Relaxed structures from a DFT study of interstitial H in amorphous In-Ga-Zn oxide (In:Ga:Zn = 1:3:6)

They can include metastable forms and reference structures, such as a clean host or a free molecule. Learned potentials proposed many of the starting structures, and made any amorphous part.

A periodic cell (Ga21HIn7O84Zn42, charge +1), relaxed in HSE06:
155
Lattice="12.4841 0 0 0 12.4841 0 0 0 12.4841" pbc="T T T"
O 6.788 3.048 0.14
Ga 3.637 7.571 0.065
Zn 1.145 5.231 0.205
O 0.431 10.833 0.328
Zn 11.284 3.831 0.54
Zn 6.174 4.813 0.615
O 9.653 2.789 0.834
Zn 2.247 11.476 0.78
O 11.165 0.487 1.136
O 1.504 0.797 1.065
O 2.488 6.248 1.066
O 8.096 0.276 1.183
In 10.741 6.988 1.301
O 0.635 3.713 1.405
O 9.164 5.602 1.364
O 0.221 8.17 1.395
O 6.155 10.296 1.448
O 4.745 1.298 1.488
Zn 6.617 1.713 1.599
Zn 3.876 3.061 1.65
O 4.524 7.639 1.667
Ga 9.614 1.208 1.815
O 5.19 4.539 2.241
O 10.187 8.8 2.158
Ga 0.183 0.348 2.258
Ga 5.673 8.817 2.399
Zn 3.899 5.947 2.477
Zn 1.24 6.915 2.486
Zn 7.395 11.377 2.53
O 2.767 11.259 2.618
Zn 8.856 4.271 2.703
O 7.21 7.967 2.841
Zn 4.204 12.423 2.793
O 7.607 2.617 2.994
In 12.06 9.274 3.036
Ga 1.172 3.234 3.103
O 11.878 6.48 3.094
Ga 8.797 8.828 3.307
O 12.127 11.371 3.34
O 2.993 3.161 3.396
O 0.317 1.676 3.53
O 10.553 3.761 3.548
O 6.047 12.353 3.453
O 9.756 0.845 3.628
O 8.637 10.597 3.737
Zn 6.241 3.853 3.817
O 2.676 6.61 3.853
O 4.922 9.245 4.008
Zn 1.694 11.12 4.149
Ga 11.548 5.113 4.209
Zn 7.255 6.732 4.348
O 1.432 9.128 4.258
Zn 10.305 11.442 4.343
Zn 11.108 2.11 4.37
O 7.778 4.925 4.355
Zn 3.214 8.475 4.427
Zn 8.188 1.615 4.537
O 0.78 4.439 4.532
O 8.944 7.614 4.673
O 3.899 0.706 4.872
Ga 3.671 2.556 5.021
O 11.338 8.946 4.988
Ga 5.555 12.427 5.181
Ga 1.907 5.775 5.319
O 5.405 3.083 5.378
Ga 10.428 7.526 5.646
O 10.714 5.626 5.813
O 7.149 0.593 5.911
In 5.804 9.156 5.856
O 1.402 11.619 5.907
Zn 8.845 4.738 5.979
Zn 0.543 8.8 6.003
O 6.457 7.105 6.127
O 11.345 1.878 6.229
O 8.674 2.775 6.192
O 3.316 5.187 6.32
O 0.715 6.822 6.251
O 10.25 11.376 6.32
O 2.435 2.42 6.399
O 3.931 8.208 6.353
O 5.095 11.091 6.355
Zn 2.633 0.372 6.549
Zn 6.712 2.458 6.708
Zn 4.732 6.399 6.847
O 7.563 9.604 6.831
Zn 12.202 11.782 6.824
Zn 0.546 2.304 6.992
In 8.2 11.561 7.008
Ga 9.938 2.057 7.337
Zn 12.063 5.752 7.381
O 9.989 7.86 7.396
In 7.942 7.507 7.635
Zn 10.358 9.737 7.638
O 12.336 9.822 7.596
Zn 2.697 3.979 7.659
O 8.47 5.378 7.835
O 0.702 4.09 7.896
Zn 3.273 8.893 7.94
O 3.861 0.506 8.059
O 0.455 0.647 8.063
O 9.185 0.593 8.222
Ga 4.973 11.532 8.168
O 6.747 2.71 8.572
O 6.736 11.845 8.627
O 5.373 6 8.652
H 9.755 12.465 8.714
O 1.81 8.077 8.803
O 10.387 3 8.881
Zn 5.696 4.194 8.852
O 4.262 10.089 9.018
O 3.765 3.484 9.215
Ga 9.485 4.652 9.152
O 11.162 5.622 9.216
Ga 0.568 9.382 9.215
O 9.371 10.325 9.203
O 7.204 8.243 9.412
Ga 3.687 1.632 9.509
Zn 7.436 10.152 9.555
Ga 0.897 0.089 9.729
Zn 6.889 1.099 9.65
In 0.02 4.079 9.829
O 1.487 10.836 9.879
Zn 2.224 6.963 10.262
O 2.109 1.286 10.44
Zn 10.631 1.7 10.441
In 5.761 7.17 10.389
O 5.132 1.159 10.511
O 11.953 8.699 10.541
O 11.728 0.128 10.605
O 1.527 5.193 10.709
Zn 3.188 10.144 10.678
Zn 11.252 6.824 10.775
Zn 9.941 9.362 10.822
O 8.972 4.417 10.896
O 8.637 1.265 11.001
Zn 3.383 4.408 10.984
O 3.933 6.312 11.129
O 6.987 11.104 11.298
O 12.051 2.837 11.363
O 2.332 8.532 11.613
O 4.979 8.776 11.599
O 9.756 7.622 11.729
O 6.678 6.057 11.843
Ga 8.424 2.969 11.899
Ga 8.396 12.071 11.94
O 9.849 10.974 12.008
Zn 8.541 6.15 12.065
O 3.903 11.376 12.112
Zn 4.273 0.956 12.161
Zn 1.369 2.195 12.241
Zn 0.559 9.021 12.217
Ga 5.54 10.411 12.225
Ga 11.492 11.769 12.225
O 3.204 3.058 12.331
O 11.738 5.691 12.369

A periodic cell (Ga21HIn7O84Zn42, charge +1), relaxed in r2SCAN:
155
Lattice="12.4841 0 0 0 12.4841 0 0 0 12.4841" pbc="T T T"
O 6.879 2.972 0.024
Zn 1.135 5.163 0.138
Ga 3.606 7.519 0.068
O 0.411 10.816 0.425
Zn 11.354 3.751 0.527
Zn 6.205 4.7 0.543
O 9.662 2.794 0.783
Zn 2.249 11.467 0.788
O 2.487 6.186 1.046
O 1.563 0.808 1.101
O 8.083 0.269 1.245
O 11.2 0.51 1.19
In 10.73 6.983 1.348
O 9.107 5.653 1.415
O 0.251 8.132 1.397
O 4.754 1.289 1.489
Zn 6.62 1.746 1.541
O 6.132 10.298 1.49
O 0.621 3.848 1.552
Zn 3.858 3.048 1.67
O 4.517 7.605 1.676
Ga 9.617 1.248 1.789
O 5.212 4.51 2.192
O 10.241 8.847 2.217
Ga 0.234 0.388 2.3
Zn 1.206 6.794 2.45
Ga 5.657 8.795 2.416
Zn 3.898 5.898 2.47
O 2.765 11.228 2.637
Zn 7.356 11.381 2.584
Zn 8.834 4.274 2.684
Zn 4.196 12.417 2.786
O 7.232 8.018 2.887
O 7.591 2.648 2.953
In 12.151 9.326 2.993
Ga 1.188 3.277 3.179
O 11.855 6.573 3.213
Ga 8.824 8.866 3.343
O 3.018 3.205 3.431
O 12.133 11.408 3.383
O 6.015 12.36 3.481
O 9.733 0.925 3.613
O 0.343 1.698 3.59
O 10.527 3.793 3.579
Zn 6.216 3.867 3.806
O 2.65 6.588 3.844
O 8.643 10.64 3.773
O 4.883 9.242 4.011
Zn 1.773 11.144 4.204
Zn 10.287 11.607 4.21
Ga 11.531 5.136 4.25
O 1.398 9.138 4.313
Zn 11.106 2.158 4.389
O 7.756 4.94 4.356
Zn 7.283 6.75 4.351
Zn 3.187 8.45 4.405
Zn 8.132 1.659 4.515
O 0.751 4.446 4.629
O 8.993 7.641 4.713
O 3.836 0.683 4.874
Ga 3.667 2.537 5.05
O 11.328 8.995 5.106
Ga 5.51 12.448 5.209
O 5.412 3.067 5.376
Ga 1.881 5.81 5.356
H 10.867 9.795 5.52
Ga 10.422 7.47 5.769
O 7.131 0.608 5.898
O 10.71 5.611 5.888
In 5.79 9.18 5.861
Zn 8.812 4.743 5.983
O 1.396 11.526 5.965
O 8.678 2.796 6.126
O 6.434 7.133 6.107
Zn 0.655 8.867 6.126
O 11.358 1.673 6.202
O 10.325 11.178 6.197
O 0.658 6.877 6.262
O 2.417 2.42 6.416
O 3.285 5.218 6.366
O 3.89 8.217 6.351
O 5.071 11.092 6.37
Zn 2.542 0.373 6.633
Zn 6.732 2.465 6.72
Zn 4.715 6.415 6.841
Zn 12.146 11.885 6.771
O 7.563 9.628 6.887
Zn 0.499 2.347 6.964
In 8.246 11.601 6.978
Ga 9.933 2.068 7.309
Zn 12.119 5.75 7.465
O 9.958 7.914 7.481
Zn 2.688 3.973 7.693
In 7.881 7.506 7.663
O 12.311 9.844 7.664
O 8.424 5.42 7.812
O 0.709 4.081 7.898
Zn 10.369 9.737 7.867
O 3.884 0.514 8.035
O 0.564 0.64 8.03
Zn 3.283 8.892 7.968
O 9.24 0.584 8.098
Ga 4.984 11.533 8.188
O 6.748 2.721 8.58
O 10.483 3.186 8.643
O 5.437 6.042 8.623
O 6.758 11.835 8.637
Zn 5.727 4.229 8.844
O 1.795 8.069 8.794
O 4.308 10.063 9.04
Ga 9.51 4.693 9.087
O 3.798 3.483 9.215
O 11.19 5.67 9.248
Ga 0.58 9.385 9.271
O 9.423 10.466 9.383
Ga 3.712 1.626 9.498
O 7.268 8.265 9.489
Zn 7.39 10.168 9.561
Ga 0.917 0.073 9.722
Zn 6.891 1.099 9.652
Zn 10.026 12.423 9.693
In 12.369 3.901 9.809
O 1.54 10.822 9.902
Zn 2.171 6.903 10.237
O 2.154 1.231 10.449
In 5.766 7.17 10.41
O 5.133 1.08 10.497
O 1.481 5.144 10.65
O 11.925 8.719 10.582
O 11.73 12.458 10.563
Zn 3.213 10.098 10.698
O 9.011 4.384 10.84
Zn 11.283 6.798 10.826
O 8.521 1.068 10.928
Zn 3.348 4.393 10.971
Zn 9.926 9.335 10.992
O 3.918 6.29 11.101
O 6.963 11.002 11.344
O 12.281 2.853 11.511
O 2.306 8.493 11.6
O 4.942 8.749 11.626
Ga 8.535 2.842 11.743
O 6.696 6 11.814
O 9.754 7.592 11.79
Ga 8.3 12.017 12.035
Zn 8.568 6.051 12.054
O 9.844 11.013 12.062
O 3.883 11.359 12.139
Zn 4.281 0.962 12.157
Zn 1.453 2.156 12.208
Zn 0.563 9.019 12.231
O 3.267 3.029 12.325
Ga 5.499 10.378 12.27
Ga 11.514 11.812 12.275
O 11.722 5.688 12.425

A periodic cell (Ga21HIn7O84Zn42, charge +1), relaxed in HSE06:
155
Lattice="12.4841 0 0 0 12.4841 0 0 0 12.4841" pbc="T T T"
O 6.892 2.978 0.02
Zn 1.134 5.161 0.139
Ga 3.611 7.523 0.059
O 0.415 10.821 0.403
Zn 11.358 3.755 0.526
Zn 6.208 4.697 0.541
O 9.675 2.773 0.77
Zn 2.248 11.46 0.805
O 2.486 6.195 1.039
O 1.551 0.801 1.093
O 8.085 0.273 1.238
O 11.196 0.493 1.194
In 10.744 6.974 1.348
O 9.135 5.643 1.416
O 0.258 8.144 1.409
O 4.764 1.296 1.488
Zn 6.632 1.757 1.535
O 6.132 10.28 1.484
O 0.615 3.857 1.562
Zn 3.858 3.046 1.665
O 4.506 7.62 1.671
Ga 9.62 1.239 1.783
O 5.204 4.513 2.189
O 10.254 8.822 2.216
Ga 0.231 0.377 2.292
Ga 5.66 8.787 2.417
Zn 3.897 5.912 2.453
Zn 1.219 6.803 2.451
Zn 7.346 11.38 2.568
Zn 8.839 4.292 2.714
O 2.76 11.251 2.651
Zn 4.192 12.439 2.799
O 7.232 8.002 2.867
O 7.589 2.658 2.959
In 12.146 9.309 3.003
Ga 1.186 3.27 3.176
O 11.865 6.568 3.203
Ga 8.818 8.855 3.31
O 3.01 3.185 3.429
O 12.137 11.389 3.369
O 6.01 12.339 3.485
O 9.738 0.923 3.606
O 0.337 1.693 3.57
O 10.527 3.806 3.604
O 8.654 10.626 3.723
Zn 6.215 3.871 3.807
O 2.66 6.584 3.849
O 4.903 9.211 4.023
Zn 1.749 11.126 4.206
Zn 10.279 11.597 4.203
Ga 11.544 5.146 4.251
O 1.395 9.126 4.317
Zn 11.112 2.157 4.381
O 7.745 4.955 4.363
Zn 7.278 6.768 4.368
Zn 3.194 8.442 4.422
Zn 8.146 1.666 4.514
O 0.758 4.449 4.618
O 8.986 7.654 4.694
O 3.857 0.691 4.882
Ga 3.67 2.54 5.047
O 11.323 8.983 5.11
Ga 5.522 12.443 5.209
O 5.408 3.071 5.374
Ga 1.897 5.796 5.351
H 10.878 9.785 5.52
Ga 10.388 7.478 5.769
O 7.14 0.601 5.891
O 10.714 5.633 5.877
In 5.791 9.191 5.874
Zn 8.812 4.742 5.986
O 1.41 11.53 5.97
O 8.674 2.797 6.131
O 6.438 7.155 6.125
Zn 0.643 8.822 6.126
O 11.353 1.705 6.199
O 10.324 11.168 6.193
O 0.684 6.849 6.272
O 2.415 2.418 6.405
O 3.295 5.217 6.368
O 3.903 8.23 6.37
O 5.077 11.098 6.375
Zn 2.568 0.375 6.612
Zn 6.732 2.457 6.715
Zn 12.163 11.853 6.781
Zn 4.714 6.428 6.864
O 7.558 9.652 6.886
Zn 0.499 2.327 6.982
In 8.244 11.611 6.986
Ga 9.935 2.072 7.309
Zn 12.116 5.724 7.451
O 9.926 7.922 7.471
Zn 2.679 3.966 7.681
In 7.869 7.509 7.675
O 12.304 9.821 7.662
O 8.434 5.435 7.813
O 0.704 4.066 7.911
Zn 10.357 9.74 7.856
O 3.885 0.517 8.04
O 0.538 0.63 8.038
Zn 3.293 8.917 7.981
O 9.259 0.578 8.085
Ga 4.99 11.546 8.189
O 6.726 2.719 8.572
O 10.476 3.195 8.64
O 5.437 6.04 8.64
O 6.758 11.845 8.639
O 1.807 8.083 8.796
Zn 5.697 4.218 8.856
O 4.307 10.092 9.05
Ga 9.506 4.694 9.088
O 3.781 3.476 9.215
O 11.185 5.669 9.246
Ga 0.578 9.379 9.269
O 9.422 10.462 9.386
Ga 3.704 1.623 9.502
O 7.239 8.268 9.476
Zn 7.391 10.173 9.563
Ga 0.905 0.07 9.722
Zn 6.876 1.11 9.659
Zn 10.019 12.421 9.697
In 12.364 3.923 9.812
O 1.525 10.821 9.892
Zn 2.183 6.917 10.24
O 2.15 1.217 10.443
In 5.773 7.16 10.421
O 5.12 1.094 10.505
O 1.473 5.162 10.644
O 11.933 8.714 10.583
O 11.725 12.469 10.569
Zn 3.202 10.118 10.698
O 9.003 4.381 10.835
Zn 11.28 6.8 10.826
O 8.514 1.067 10.93
Zn 3.325 4.395 10.963
Zn 9.937 9.339 11.002
O 3.923 6.29 11.103
O 6.964 10.999 11.352
O 12.293 2.879 11.502
O 2.315 8.501 11.601
O 4.952 8.738 11.621
Ga 8.545 2.84 11.743
O 6.701 6.013 11.829
O 9.757 7.593 11.792
Ga 8.297 12.018 12.033
Zn 8.574 6.054 12.067
O 9.843 11.023 12.057
O 3.889 11.347 12.149
Zn 4.274 0.946 12.163
Zn 1.452 2.145 12.195
Zn 0.57 9.019 12.236
O 3.25 3.039 12.325
Ga 5.501 10.362 12.268
Ga 11.514 11.812 12.272
O 11.725 5.698 12.426

A periodic cell (Ga21HIn7O84Zn42, charge +1), relaxed in r2SCAN:
155
Lattice="12.4841 0 0 0 12.4841 0 0 0 12.4841" pbc="T T T"
O 6.894 2.99 0.066
Zn 1.126 5.129 0.132
Ga 3.587 7.511 0.052
O 0.463 10.853 0.356
Zn 11.364 3.721 0.535
Zn 6.218 4.728 0.546
O 9.68 2.767 0.848
Zn 2.271 11.483 0.811
O 2.493 6.159 1.012
O 1.578 0.823 1.148
O 11.218 0.492 1.198
O 8.09 0.267 1.277
In 10.742 6.948 1.304
O 9.11 5.621 1.39
O 0.253 8.138 1.418
O 4.774 1.281 1.502
O 6.123 10.297 1.501
Zn 6.636 1.754 1.573
O 0.601 3.866 1.586
O 4.513 7.574 1.644
Zn 3.871 3.036 1.687
Ga 9.645 1.198 1.844
O 5.227 4.508 2.19
O 10.217 8.781 2.161
Ga 0.238 0.343 2.326
Zn 1.208 6.76 2.417
Ga 5.654 8.764 2.377
Zn 3.893 5.877 2.455
Zn 7.351 11.385 2.604
Zn 8.861 4.248 2.671
O 2.773 11.224 2.656
O 7.228 7.954 2.791
Zn 4.187 12.425 2.812
O 7.605 2.646 2.99
O 11.86 6.503 3.145
In 12.09 9.202 3.106
Ga 1.179 3.258 3.197
Ga 8.791 8.859 3.247
O 3.014 3.209 3.437
O 12.147 11.347 3.382
O 6 12.324 3.514
O 0.332 1.68 3.598
O 9.755 0.848 3.66
O 10.483 3.79 3.697
O 8.672 10.621 3.719
Zn 6.243 3.893 3.808
O 2.643 6.541 3.826
O 4.869 9.158 3.98
Zn 1.719 11.11 4.198
Ga 11.538 5.145 4.275
Zn 7.263 6.778 4.344
O 1.415 9.123 4.331
Zn 10.341 11.45 4.342
Zn 11.101 2.114 4.408
O 7.778 4.984 4.352
Zn 3.159 8.406 4.383
Zn 8.174 1.644 4.533
O 0.744 4.423 4.659
O 8.812 7.875 4.819
O 3.85 0.713 4.896
Ga 3.683 2.57 5.063
O 11.319 8.939 5.071
Ga 5.501 12.454 5.237
O 5.417 3.132 5.379
Ga 1.9 5.78 5.362
Ga 10.332 7.581 5.751
O 7.088 0.675 5.915
Zn 8.902 4.711 5.92
O 10.682 5.716 5.865
In 5.684 9.167 5.851
H 8.244 9.374 5.878
O 1.387 11.566 5.956
O 8.701 2.787 6.141
O 6.412 7.174 6.123
Zn 0.532 8.833 6.086
O 11.367 1.695 6.239
O 0.728 6.847 6.296
O 10.241 11.366 6.336
O 2.434 2.44 6.428
O 3.321 5.194 6.366
O 3.849 8.193 6.369
O 5.074 11.078 6.394
O 7.63 9.8 6.514
Zn 2.537 0.395 6.635
Zn 6.735 2.539 6.715
Zn 12.158 11.882 6.796
Zn 4.705 6.408 6.856
Zn 0.515 2.366 6.968
In 8.252 11.79 7.035
Ga 9.958 2.092 7.345
Zn 12.127 5.775 7.456
O 9.753 7.954 7.471
Zn 2.7 3.975 7.712
Zn 10.317 9.78 7.703
O 12.27 9.854 7.657
O 8.46 5.263 7.818
In 7.774 7.233 7.771
O 0.731 4.1 7.901
O 3.9 0.528 8.035
O 0.599 0.663 8.036
Zn 3.202 8.909 7.958
Ga 4.962 11.527 8.215
O 9.137 0.742 8.251
O 6.735 2.716 8.583
O 5.632 6.076 8.585
O 6.758 11.789 8.626
O 10.565 3.169 8.688
O 1.741 8.077 8.804
Zn 5.749 4.237 8.881
O 4.268 10.054 9.033
Ga 9.56 4.641 9.131
O 3.835 3.507 9.231
O 11.201 5.677 9.235
Ga 0.536 9.41 9.263
O 9.432 10.492 9.337
O 7.161 8.347 9.383
Ga 3.753 1.639 9.504
Zn 6.949 1.107 9.647
Zn 7.454 10.203 9.632
Ga 0.942 0.091 9.723
Zn 10.045 12.427 9.713
In 12.407 3.901 9.814
O 1.537 10.83 9.873
Zn 2.134 6.916 10.237
In 5.754 7.219 10.421
O 5.174 1.069 10.492
O 2.192 1.238 10.454
O 11.75 0.009 10.559
O 1.502 5.142 10.649
O 11.922 8.734 10.601
Zn 3.188 10.109 10.704
Zn 11.286 6.812 10.802
O 9.039 4.354 10.874
Zn 9.959 9.347 10.949
O 8.523 1.074 10.984
Zn 3.36 4.403 10.995
O 3.918 6.311 11.051
O 6.976 11.012 11.376
O 12.329 2.864 11.528
O 2.296 8.494 11.599
O 4.938 8.77 11.637
O 9.73 7.586 11.73
Ga 8.553 2.828 11.803
O 6.699 5.986 11.761
Zn 8.571 6.037 12.037
O 9.866 11.023 12.03
O 3.887 11.377 12.13
Ga 8.319 12.02 12.072
Zn 4.322 0.973 12.158
Zn 1.485 2.129 12.22
O 3.293 3.027 12.334
Zn 0.562 9.03 12.263
Ga 5.492 10.399 12.283
Ga 11.537 11.824 12.263
O 11.721 5.671 12.383

A periodic cell (Ga21HIn7O84Zn42, charge +1), relaxed in HSE06:
155
Lattice="12.4841 0 0 0 12.4841 0 0 0 12.4841" pbc="T T T"
Ga 3.594 7.513 0.044
O 6.905 2.998 0.06
Zn 1.122 5.132 0.137
O 0.463 10.85 0.339
Zn 11.368 3.723 0.533
Zn 6.221 4.726 0.547
O 9.69 2.747 0.833
Zn 2.265 11.471 0.827
O 2.489 6.172 1.008
O 1.563 0.811 1.137
O 11.214 0.473 1.202
O 8.091 0.271 1.266
In 10.752 6.936 1.314
O 9.132 5.612 1.395
O 0.255 8.15 1.434
O 4.784 1.287 1.501
O 6.129 10.274 1.49
Zn 6.646 1.768 1.563
O 0.601 3.865 1.589
O 4.507 7.586 1.637
Zn 3.872 3.035 1.682
Ga 9.647 1.189 1.834
O 5.217 4.513 2.188
O 10.225 8.754 2.166
Ga 0.234 0.337 2.321
Zn 3.891 5.891 2.44
Zn 1.22 6.778 2.425
Ga 5.659 8.755 2.378
Zn 7.343 11.385 2.585
Zn 8.86 4.264 2.7
O 2.766 11.249 2.669
O 7.23 7.945 2.784
Zn 4.184 12.446 2.824
O 7.594 2.661 2.994
O 11.869 6.492 3.136
In 12.082 9.197 3.112
Ga 1.178 3.254 3.193
Ga 8.787 8.856 3.226
O 3.007 3.188 3.436
O 12.148 11.336 3.374
O 5.992 12.291 3.519
O 9.755 0.86 3.65
O 0.327 1.679 3.58
O 10.482 3.803 3.716
O 8.689 10.62 3.665
Zn 6.238 3.903 3.812
O 2.652 6.537 3.834
O 4.885 9.126 3.989
Zn 1.703 11.089 4.201
Ga 11.547 5.151 4.276
O 1.413 9.107 4.328
Zn 10.329 11.456 4.333
Zn 11.108 2.118 4.402
O 7.767 5.001 4.362
Zn 7.264 6.798 4.364
Zn 3.164 8.399 4.401
Zn 8.184 1.661 4.529
O 0.75 4.426 4.648
O 8.801 7.907 4.814
O 3.873 0.72 4.904
Ga 3.686 2.569 5.06
O 11.323 8.911 5.065
Ga 5.515 12.445 5.237
O 5.411 3.139 5.381
Ga 1.91 5.767 5.359
Ga 10.307 7.585 5.747
O 7.098 0.672 5.904
Zn 8.903 4.708 5.922
O 10.679 5.73 5.855
In 5.688 9.178 5.854
H 8.239 9.398 5.867
O 1.409 11.56 5.964
O 8.698 2.789 6.148
O 6.417 7.198 6.145
Zn 0.523 8.788 6.08
O 11.363 1.734 6.234
O 0.739 6.818 6.302
O 10.241 11.363 6.329
O 2.434 2.436 6.419
O 3.324 5.202 6.377
O 3.864 8.211 6.386
O 5.077 11.082 6.399
O 7.621 9.847 6.476
Zn 2.562 0.394 6.618
Zn 6.734 2.53 6.711
Zn 12.18 11.838 6.808
Zn 4.704 6.426 6.877
Zn 0.517 2.344 6.987
In 8.261 11.807 7.032
Ga 9.964 2.101 7.346
Zn 12.122 5.746 7.446
O 9.719 7.961 7.457
Zn 2.693 3.968 7.701
Zn 10.31 9.776 7.701
O 12.264 9.827 7.657
O 8.469 5.274 7.824
In 7.766 7.222 7.786
O 0.727 4.084 7.916
O 3.904 0.531 8.041
O 0.576 0.647 8.04
Zn 3.216 8.941 7.969
O 9.162 0.736 8.238
Ga 4.972 11.54 8.214
O 6.715 2.711 8.576
O 5.63 6.069 8.6
O 6.766 11.797 8.619
O 10.563 3.178 8.689
O 1.761 8.09 8.805
Zn 5.722 4.224 8.892
O 4.27 10.085 9.045
Ga 9.559 4.64 9.136
O 3.818 3.498 9.232
O 11.197 5.675 9.237
Ga 0.538 9.399 9.261
O 9.431 10.483 9.339
O 7.138 8.345 9.371
Ga 3.744 1.635 9.508
Zn 7.452 10.202 9.625
Ga 0.931 0.087 9.723
Zn 6.931 1.115 9.654
Zn 10.042 12.417 9.716
In 12.403 3.922 9.818
O 1.523 10.828 9.863
Zn 2.15 6.929 10.239
O 2.188 1.224 10.449
In 5.764 7.209 10.432
O 5.161 1.077 10.501
O 11.748 0.017 10.566
O 1.493 5.16 10.648
O 11.932 8.726 10.601
Zn 3.176 10.128 10.704
Zn 11.28 6.811 10.807
O 9.03 4.351 10.871
O 8.511 1.074 10.983
Zn 3.336 4.404 10.986
Zn 9.97 9.348 10.96
O 3.926 6.309 11.053
O 6.977 11.006 11.378
O 12.338 2.887 11.518
O 2.306 8.501 11.602
O 4.948 8.756 11.631
O 9.731 7.587 11.731
Ga 8.559 2.826 11.802
O 6.704 6.003 11.78
O 9.864 11.034 12.023
Zn 8.576 6.041 12.053
O 3.893 11.362 12.142
Ga 8.314 12.021 12.065
Zn 4.311 0.954 12.165
Zn 1.481 2.122 12.213
O 3.277 3.036 12.335
Zn 0.569 9.024 12.27
Ga 5.495 10.381 12.278
Ga 11.538 11.822 12.262
O 11.722 5.681 12.39

A periodic cell (Ga21HIn7O84Zn42, charge -1), relaxed in r2SCAN:
155
Lattice="12.4841 0 0 0 12.4841 0 0 0 12.4841" pbc="T T T"
O 6.884 2.956 0.067
Zn 1.148 5.138 0.136
Ga 3.624 7.509 0.088
O 0.47 10.839 0.376
Zn 11.337 3.753 0.522
Zn 6.207 4.695 0.523
O 9.673 2.755 0.806
Zn 2.294 11.495 0.804
O 2.492 6.169 1.05
O 1.574 0.819 1.143
O 11.219 0.485 1.168
O 8.088 0.238 1.286
In 10.746 6.97 1.317
O 9.148 5.608 1.368
O 0.262 8.148 1.422
O 4.767 1.27 1.508
O 0.612 3.82 1.533
O 6.12 10.328 1.546
Zn 6.635 1.726 1.599
Zn 3.874 3.031 1.676
O 4.508 7.599 1.706
Ga 9.642 1.197 1.813
O 5.226 4.511 2.168
O 10.22 8.799 2.181
Ga 0.228 0.35 2.313
Zn 1.22 6.792 2.449
Ga 5.679 8.781 2.421
Zn 3.897 5.873 2.487
O 2.799 11.208 2.638
Zn 8.869 4.262 2.672
Zn 7.304 11.43 2.73
O 7.25 7.959 2.819
Zn 4.189 12.436 2.903
O 7.643 2.641 2.972
O 11.869 6.488 3.147
In 12.11 9.247 3.082
Ga 1.175 3.268 3.17
Ga 8.819 8.84 3.324
O 3.004 3.262 3.409
O 12.147 11.364 3.371
O 9.813 0.845 3.617
O 0.354 1.682 3.589
O 10.54 3.758 3.585
O 5.981 12.432 3.605
Zn 6.269 3.9 3.78
O 8.66 10.602 3.759
O 2.655 6.57 3.852
O 4.937 9.176 4.037
Zn 1.739 11.13 4.177
O 7.806 4.977 4.321
Ga 11.522 5.116 4.263
O 1.46 9.138 4.323
Zn 11.122 2.114 4.397
Zn 7.25 6.768 4.366
Zn 3.219 8.435 4.431
Zn 10.319 11.46 4.359
Zn 8.247 1.661 4.523
O 0.748 4.43 4.633
O 3.799 0.751 4.823
O 8.922 7.685 4.759
Ga 3.682 2.609 5.037
O 11.361 8.952 5.032
O 5.392 3.236 5.324
Ga 5.556 0.17 5.397
Ga 1.88 5.793 5.364
Ga 10.44 7.543 5.704
O 7.426 0.446 5.757
O 10.688 5.646 5.863
In 5.79 9.231 5.906
O 1.372 11.64 5.911
Zn 8.792 4.762 5.996
O 6.437 7.151 6.13
Zn 0.567 8.853 6.066
O 11.321 1.77 6.237
O 8.608 2.827 6.168
O 0.687 6.854 6.286
O 10.316 11.341 6.336
O 2.44 2.443 6.428
O 3.288 5.221 6.377
O 3.909 8.22 6.37
O 5.036 11.131 6.381
Zn 2.621 0.4 6.545
Zn 6.642 2.351 6.733
H 5.361 1.207 6.795
Zn 4.732 6.41 6.834
Zn 12.175 11.896 6.799
Zn 0.509 2.341 6.977
O 7.55 9.639 6.958
In 8.281 11.611 7.072
Ga 9.876 2.09 7.338
Zn 12.08 5.763 7.451
O 10.007 7.922 7.46
In 7.937 7.551 7.645
Zn 2.688 3.984 7.71
Zn 10.404 9.781 7.655
O 12.368 9.858 7.65
O 8.42 5.456 7.832
O 0.706 4.095 7.9
Zn 3.267 8.845 7.988
O 0.482 0.682 8.081
O 3.602 0.295 8.23
O 9.145 0.677 8.227
Ga 4.934 11.511 8.208
O 6.867 2.792 8.61
O 5.365 6.019 8.646
O 10.477 3.212 8.656
O 6.707 11.831 8.673
Zn 5.755 4.222 8.847
O 1.787 8.042 8.831
Ga 9.484 4.694 9.104
O 4.349 9.978 9.06
O 3.8 3.444 9.214
O 11.179 5.675 9.249
Ga 0.58 9.38 9.265
O 9.438 10.454 9.299
Ga 3.671 1.592 9.531
O 7.287 8.245 9.499
Zn 6.933 1.127 9.618
Zn 7.389 10.158 9.554
Ga 0.941 0.063 9.72
Zn 10.056 12.393 9.687
In 12.355 3.896 9.8
O 1.557 10.807 9.9
Zn 2.177 6.887 10.268
In 5.764 7.17 10.398
O 5.152 1.116 10.483
O 2.124 1.234 10.512
O 1.497 5.12 10.649
O 11.943 8.725 10.597
O 11.746 12.434 10.559
Zn 3.228 10.094 10.696
Zn 11.298 6.811 10.807
O 9.017 4.361 10.864
Zn 9.929 9.327 10.906
O 8.505 1.054 10.984
Zn 3.364 4.374 10.963
O 3.929 6.278 11.124
O 6.988 10.958 11.372
O 12.275 2.862 11.512
O 2.33 8.488 11.62
O 9.75 7.59 11.745
O 4.979 8.726 11.675
Ga 8.535 2.816 11.774
O 6.705 5.984 11.787
Zn 8.576 6.046 12.03
O 9.856 10.994 12.022
O 3.914 11.357 12.123
Ga 8.306 11.995 12.07
Zn 4.354 0.966 12.165
Zn 1.442 2.153 12.239
O 3.275 3.029 12.334
Zn 0.588 9.026 12.256
Ga 5.517 10.368 12.309
Ga 11.529 11.784 12.262
O 11.744 5.692 12.398
